Relaxed crystal structures

TbRuAsO (P4/nmm), relaxed in r2SCAN:
{"group": "P4/nmm", "origin": 2, "cell": {"a": 4.019, "c": 8.125}, "sites": [["Tb", "2c", 0.25, 0.25, 0.3695], ["Ru", "2a", 0.75, 0.25, 0], ["As", "2c", 0.25, 0.25, 0.8354], ["O", "2b", 0.75, 0.25, 0.5]]}

SmNiAsO (P4/nmm), relaxed in r2SCAN:
{"group": "P4/nmm", "origin": 2, "cell": {"a": 4.017, "c": 8.013}, "sites": [["Sm", "2c", 0.25, 0.25, 0.3581], ["Ni", "2a", 0.75, 0.25, 0], ["As", "2c", 0.25, 0.25, 0.8552], ["O", "2b", 0.75, 0.25, 0.5]]}

ThRhAsO (P4/nmm), relaxed in r2SCAN:
{"group": "P4/nmm", "origin": 2, "cell": {"a": 4.01, "c": 8.404}, "sites": [["Th", "2c", 0.25, 0.25, 0.3407], ["Rh", "2a", 0.75, 0.25, 0], ["As", "2c", 0.25, 0.25, 0.8288], ["O", "2b", 0.75, 0.25, 0.5]]}

YRhAsO (P4/nmm), relaxed in PBEsol:
{"group": "P4/nmm", "origin": 2, "cell": {"a": 3.976, "c": 8.002}, "sites": [["Y", "2c", 0.25, 0.25, 0.369], ["Rh", "2a", 0.75, 0.25, 0], ["As", "2c", 0.25, 0.25, 0.8264], ["O", "2b", 0.75, 0.25, 0.5]]}

EuRhAsF (P4/nmm), relaxed in r2SCAN:
{"group": "P4/nmm", "origin": 2, "cell": {"a": 4.051, "c": 8.577}, "sites": [["Eu", "2c", 0.25, 0.25, 0.332], ["Rh", "2a", 0.75, 0.25, 0], ["As", "2c", 0.25, 0.25, 0.8384], ["F", "2b", 0.75, 0.25, 0.5]]}

AcRhAsO (P4/nmm), relaxed in PBEsol:
{"group": "P4/nmm", "origin": 2, "cell": {"a": 4.163, "c": 8.727}, "sites": [["Ac", "2c", 0.25, 0.25, 0.3535], ["Rh", "2a", 0.75, 0.25, 0], ["As", "2c", 0.25, 0.25, 0.8532], ["O", "2b", 0.75, 0.25, 0.5]]}

AcRhAsO (P4/nmm), relaxed in r2SCAN:
{"group": "P4/nmm", "origin": 2, "cell": {"a": 4.202, "c": 8.866}, "sites": [["Ac", "2c", 0.25, 0.25, 0.3549], ["Rh", "2a", 0.75, 0.25, 0], ["As", "2c", 0.25, 0.25, 0.8571], ["O", "2b", 0.75, 0.25, 0.5]]}
